Relaxed structures: Fm-3m PbS(111) on R-3 Zn2SiO4(12-3-1)

8 cells of PbS(111) on 1 of Zn2SiO4(12-3-1), with [01-1] along [1-10-1]; the film is strained by +4.3% and −0.6% in the plane and −2.1% along its normal. The learned potential PET-MAD placed the film on the substrate, for up to three pairs of terminations. DFT then relaxed up to 6 Å on each side of the interface, with the rest of the substrate held and the rest of the film rigid, and the same atoms of each slab alone.

The interface (120 O, 56 Pb, 56 S, 30 Si and 60 Zn atoms), relaxed in r2SCAN+rVV10:
322
Lattice="8.6096 0 0 0.6978 14.738 0 0 0 57.6" pbc="T T F"
O 2.318 1.821 6.934
O 5.362 5.875 7.113
O 8.661 11.703 7.081
O 5.984 11.334 7.168
Zn 1.699 0.217 7.417
Zn 4.956 4.077 7.4
Zn 5.819 9.607 7.41
O 5.978 2.651 7.912
Si 7.329 11.87 7.939
O 0.575 3.594 7.98
O 3.714 13.456 7.97
Si 1.982 2.853 8.144
Zn 1.179 10.652 8.094
O 3.21 3.927 8.244
O 6.193 8.142 8.331
O 1.234 8.832 8.259
O 7.04 13.418 8.388
Zn 5.353 14.205 8.427
Si 5.81 6.529 8.487
Zn 8.803 5.248 8.587
O 1.387 13.931 8.636
O 7.107 5.812 9.174
Si 2.686 13.111 9.218
O 1.545 6.412 9.266
Si 5.905 2.159 9.424
O 7.536 10.989 9.364
O 2.337 11.543 9.426
Zn 8.333 14.374 9.48
O 4.769 0.976 9.574
O 1.854 1.972 9.571
Zn 3.112 5.307 9.571
O 4.646 6.472 9.632
Si 1.341 7.99 9.608
O 7.321 1.465 9.852
Zn 7.091 9.146 9.88
O 5.602 3.362 10.531
O 8.559 8.138 10.487
Zn 3.125 0.973 10.61
O 2.568 8.534 10.564
O 3.314 13.795 10.555
Zn 0.271 2.197 10.676
Zn 6.905 4.761 10.835
Zn 4.319 7.805 10.97
Zn 2.422 10.401 11.043
O 5.615 9.268 11.147
Zn 8.03 11.657 11.149
O 8.624 13.494 11.198
O 8.709 4.061 11.292
O 2.739 4.499 11.295
Zn 4.262 3.505 11.972
O 3.904 11.126 12.049
Si 1.364 4.668 12.148
O 0.776 10.611 12.065
O 6.593 6.13 12.166
Zn 8.136 7.305 12.187
O 0.324 0.999 12.318
O 3.682 1.689 12.316
Si 5.323 10.367 12.324
O 6.497 11.494 12.341
Zn 3.538 13.008 12.317
O 1.096 6.221 12.548
Si 9.188 14.179 12.564
O 4.148 6.926 12.675
O 1.824 13.317 13.167
Si 5.394 6.064 13.279
O 4.877 14.022 13.294
O 1.593 3.816 13.526
O 4.951 4.506 13.525
Zn 2.435 7.235 13.525
O 8.085 8.749 13.502
Si 0.649 9.876 13.519
Zn 6.459 12.935 13.645
Si 3.905 0.837 13.696
O 7.998 14.112 13.687
O 2.076 9.121 13.793
O 5.185 9.643 13.778
Zn 1.02 1.995 13.852
O 5.172 1.456 14.531
O 2.526 0.986 14.554
O 5.956 6.732 14.652
Zn 6.537 8.586 14.679
O 8.985 10.987 14.692
Zn 3.558 9.816 14.828
Zn 1.681 12.431 14.892
Zn 6.928 0.709 15.04
Zn 5.052 3.324 15.104
O 8.234 2.154 15.24
Zn 2.073 4.554 15.253
O 2.654 6.408 15.28
O 3.438 11.684 15.401
O 6.083 12.154 15.378
O 6.533 4.019 16.139
Zn 7.589 11.145 16.08
O 3.425 3.498 16.154
Si 4.704 12.303 16.235
O 1.309 13.766 16.245
Zn 2.15 0.206 16.287
Si 7.96 3.265 16.413
O 0.525 4.391 16.43
Zn 6.175 5.905 16.406
O 3.659 8.634 16.407
O 7.017 9.324 16.406
O 4.431 13.857 16.638
Si 3.216 7.076 16.653
O 7.483 14.561 16.764
O 4.462 6.215 17.257
O 7.514 6.919 17.384
Si 8.729 13.7 17.368
Zn 5.072 0.132 17.615
O 2.112 1.646 17.591
Si 3.287 2.773 17.608
O 4.928 11.451 17.616
O 8.286 12.142 17.614
Zn 0.487 5.832 17.734
O 2.026 7.01 17.776
Si 7.24 8.472 17.786
O 4.713 2.018 17.882
O 7.822 2.54 17.867
Zn 4.356 9.63 17.941
O 5.862 8.621 18.643
O 8.507 9.091 18.62
O 0.681 14.367 18.741
Zn 0.564 1.484 18.768
O 3.013 3.884 18.781
Zn 6.195 2.713 18.917
Zn 4.319 5.329 18.981
Zn 1.654 8.344 19.129
Zn 8.387 10.96 19.193
O 2.96 9.789 19.33
Zn 5.408 12.189 19.342
O 5.989 14.043 19.369
O 6.075 4.581 19.49
O 8.72 5.052 19.467
Zn 1.617 4.043 20.169
O 6.76 11.133 20.243
O 1.259 11.655 20.229
Si 7.341 5.201 20.325
O 3.947 6.663 20.334
Zn 5.486 7.841 20.376
O 6.296 1.531 20.496
O 1.044 2.221 20.495
Si 2.686 10.9 20.502
O 3.86 12.027 20.52
Zn 0.9 13.54 20.496
O 7.068 6.754 20.727
Si 6.551 14.711 20.743
O 1.511 7.458 20.854
O 7.797 13.85 21.346
Si 2.757 6.597 21.457
O 2.24 14.554 21.473
O 5.446 9.278 21.649
O 7.545 4.371 21.71
O 2.336 5.028 21.686
Zn 8.403 7.799 21.7
Si 6.61 10.41 21.697
O 5.33 14.643 21.831
Si 1.237 1.354 21.877
O 2.511 10.169 21.948
Zn 3.8 13.427 21.867
Zn 7.024 2.557 22.01
O 8.042 9.675 21.99
O 8.456 1.468 22.707
O 3.303 7.253 22.837
Zn 3.88 9.108 22.784
O 2.476 1.915 22.853
O 6.287 11.52 22.855
Zn 7.619 12.917 23.035
Zn 0.916 10.319 23.078
Zn 4.451 1.236 23.163
Zn 2.423 3.918 23.295
O 5.618 2.732 23.423
Zn 7.957 5.225 23.404
O 8.501 7.067 23.521
O 0.782 12.231 23.47
O 3.416 12.701 23.621
O 0.677 4.011 24.088
Zn 4.949 11.685 24.315
Zn 7.929 0.695 24.423
O 3.906 4.583 24.35
Si 1.996 12.802 24.417
O 7.134 14.23 24.361
O 4.342 9.867 24.464
Si 5.35 3.824 24.616
O 6.483 4.984 24.647
Zn 3.588 6.538 24.64
O 0.937 9.217 24.711
O 1.67 14.38 24.781
O 4.067 0.384 24.881
Zn 2.292 1.034 24.858
Si 0.549 7.65 24.892
O 1.807 6.726 25.393
O 5.1 7.484 25.449
O 7.991 2.185 25.628
Si 0.5 3.383 25.584
Si 5.993 14.277 25.569
Si 4.639 9.021 25.835
O 2.024 11.967 25.806
O 1.962 2.636 25.864
O 5.527 12.718 25.875
O 5.235 3.155 26.099
Zn 6.474 6.193 26.176
O 8.113 7.39 26.185
Zn 1.88 10.076 26.292
O 5.887 9.871 26.538
O 8.765 4.463 26.7
O 3.32 8.963 26.718
O 5.959 0.243 26.828
Zn 6.568 2.038 27.049
Zn 0.969 6.111 27.103
Pb 3.59 4.298 27.242
Pb 8.853 12.881 27.32
Zn 5.429 11.605 27.538
Pb 1.433 1.143 27.837
Pb 7.085 8.653 27.996
S 0.538 10.353 28.221
S 5.771 5.753 28.389
S 7.829 2.216 29.024
S 3.586 2.304 29.082
S 6.439 12.999 29.139
S 1.708 6.253 29.205
S 2.182 13.441 29.246
S 4.406 10.091 29.251
Pb 4.054 7.382 30.258
Pb 5.922 3.616 30.637
Pb 2.14 10.969 30.597
Pb 4.492 14.514 30.677
Pb 1.666 3.7 30.77
Pb 8.628 14.629 30.85
Pb 8.335 7.276 30.917
Pb 6.37 10.946 30.938
S 3.737 4.819 32.347
S 8.041 4.921 32.312
S 1.775 8.399 32.341
S 1.466 1.143 32.391
S 5.788 1.234 32.395
S 4.314 12.178 32.412
S 6.051 8.392 32.599
S 8.581 12.259 32.592
Pb 3.659 2.359 34.116
Pb 7.963 2.359 34.116
Pb 1.681 6.043 34.116
Pb 5.986 6.043 34.116
Pb 4.008 9.728 34.116
Pb 8.312 9.728 34.116
Pb 2.03 13.412 34.116
Pb 6.334 13.412 34.116
S 1.564 3.587 35.797
S 5.869 3.587 35.797
S 3.891 7.271 35.797
S 8.196 7.271 35.797
S 1.913 10.956 35.797
S 6.218 10.956 35.797
S 4.24 14.64 35.797
S 8.545 14.64 35.797
Pb 1.448 1.131 37.477
Pb 5.753 1.131 37.477
Pb 3.775 4.815 37.477
Pb 8.08 4.815 37.477
Pb 1.797 8.499 37.477
Pb 6.102 8.499 37.477
Pb 4.124 12.184 37.477
Pb 8.429 12.184 37.477
S 3.659 2.359 39.157
S 7.963 2.359 39.157
S 1.681 6.043 39.157
S 5.986 6.043 39.157
S 4.008 9.728 39.157
S 8.312 9.728 39.157
S 2.03 13.412 39.157
S 6.334 13.412 39.157
Pb 1.564 3.587 40.838
Pb 5.869 3.587 40.838
Pb 3.891 7.271 40.838
Pb 8.196 7.271 40.838
Pb 1.913 10.956 40.838
Pb 6.218 10.956 40.838
Pb 4.24 14.64 40.838
Pb 8.545 14.64 40.838
S 1.448 1.131 42.519
S 5.753 1.131 42.519
S 3.775 4.815 42.519
S 8.08 4.815 42.519
S 1.797 8.499 42.519
S 6.102 8.499 42.519
S 4.124 12.184 42.519
S 8.429 12.184 42.519
Pb 3.659 2.359 44.199
Pb 7.963 2.359 44.199
Pb 1.681 6.043 44.199
Pb 5.986 6.043 44.199
Pb 4.008 9.728 44.199
Pb 8.312 9.728 44.199
Pb 2.03 13.412 44.199
Pb 6.334 13.412 44.199
S 1.6 3.552 45.924
S 5.714 3.612 45.853
S 3.927 7.237 45.924
S 8.041 7.296 45.853
S 6.254 10.921 45.924
S 1.758 10.981 45.853
S 8.581 14.606 45.924
S 4.085 14.665 45.853
Pb 1.377 1.107 47.558
Pb 5.711 1.088 47.595
Pb 3.704 4.792 47.558
Pb 8.038 4.772 47.595
Pb 1.755 8.457 47.595
Pb 6.031 8.476 47.558
Pb 4.082 12.141 47.595
Pb 8.358 12.161 47.558
S 7.696 2.38 49.188
S 1.413 6.065 49.188
S 3.74 9.749 49.188
S 6.067 13.434 49.188
S 3.727 2.281 49.358
S 6.054 5.966 49.358
S 8.38 9.65 49.358
S 2.098 13.335 49.358
Pb 5.873 3.509 50.659
Pb 8.2 7.194 50.659
Pb 1.917 10.878 50.659
Pb 4.244 14.563 50.659

The strained slab of Fm-3m PbS(111) alone (56 Pb and 56 S atoms), relaxed in r2SCAN+rVV10:
112
Lattice="8.6096 0 0 0.6978 14.738 0 0 0 38.4" pbc="T T F"
Pb 1.445 1.197 7.742
Pb 3.772 4.883 7.743
Pb 6.096 8.567 7.743
Pb 8.423 12.251 7.742
S 3.6 2.413 9.018
S 5.928 6.096 9.018
S 8.253 9.78 9.018
S 1.971 13.464 9.016
S 8.208 2.352 9.171
S 1.924 6.037 9.173
S 4.249 9.723 9.171
S 6.577 13.405 9.172
Pb 1.577 3.648 10.757
Pb 5.925 3.629 10.834
Pb 3.905 7.334 10.756
Pb 8.251 7.313 10.835
Pb 1.967 10.998 10.834
Pb 6.23 11.017 10.757
Pb 4.295 14.682 10.833
Pb 8.558 14.701 10.756
S 5.71 1.162 12.44
S 8.037 4.847 12.441
S 1.754 8.531 12.441
S 4.081 12.216 12.441
S 1.591 1.115 12.504
S 3.918 4.8 12.503
S 6.245 8.485 12.504
S 8.572 12.169 12.504
Pb 3.646 2.365 14.159
Pb 7.951 2.365 14.159
Pb 1.668 6.049 14.159
Pb 5.973 6.049 14.159
Pb 3.995 9.733 14.159
Pb 8.3 9.733 14.159
Pb 2.017 13.418 14.159
Pb 6.322 13.418 14.159
S 1.552 3.593 15.839
S 5.857 3.593 15.839
S 3.879 7.277 15.839
S 8.184 7.277 15.839
S 1.901 10.962 15.839
S 6.206 10.962 15.839
S 4.228 14.646 15.839
S 8.533 14.646 15.839
Pb 1.436 1.136 17.52
Pb 5.741 1.136 17.52
Pb 3.763 4.821 17.52
Pb 8.067 4.821 17.52
Pb 1.785 8.505 17.52
Pb 6.09 8.505 17.52
Pb 4.112 12.19 17.52
Pb 8.416 12.19 17.52
S 3.646 2.365 19.2
S 7.951 2.365 19.2
S 1.668 6.049 19.2
S 5.973 6.049 19.2
S 3.995 9.733 19.2
S 8.3 9.733 19.2
S 2.017 13.418 19.2
S 6.322 13.418 19.2
Pb 1.552 3.593 20.881
Pb 5.857 3.593 20.881
Pb 3.879 7.277 20.881
Pb 8.184 7.277 20.881
Pb 1.901 10.962 20.881
Pb 6.206 10.962 20.881
Pb 4.228 14.646 20.881
Pb 8.533 14.646 20.881
S 1.436 1.136 22.561
S 5.741 1.136 22.561
S 3.763 4.821 22.561
S 8.067 4.821 22.561
S 1.785 8.505 22.561
S 6.09 8.505 22.561
S 4.112 12.19 22.561
S 8.416 12.19 22.561
Pb 3.646 2.365 24.242
Pb 7.951 2.365 24.242
Pb 1.668 6.049 24.242
Pb 5.973 6.049 24.242
Pb 3.995 9.733 24.242
Pb 8.3 9.733 24.242
Pb 2.017 13.418 24.242
Pb 6.322 13.418 24.242
S 5.702 3.618 25.896
S 8.028 7.302 25.896
S 1.746 10.987 25.896
S 4.073 14.671 25.896
S 1.588 3.558 25.967
S 3.915 7.243 25.967
S 6.242 10.927 25.967
S 8.568 14.611 25.967
Pb 1.365 1.113 27.601
Pb 5.699 1.094 27.637
Pb 3.692 4.798 27.601
Pb 8.026 4.778 27.637
Pb 1.743 8.463 27.637
Pb 6.019 8.482 27.601
Pb 4.07 12.147 27.637
Pb 8.346 12.167 27.601
S 7.683 2.386 29.231
S 1.401 6.071 29.231
S 3.727 9.755 29.231
S 6.054 13.44 29.231
S 3.714 2.287 29.401
S 6.041 5.971 29.401
S 8.368 9.656 29.401
S 2.085 13.341 29.401
Pb 5.861 3.515 30.702
Pb 8.188 7.2 30.702
Pb 1.905 10.884 30.702
Pb 4.232 14.569 30.702
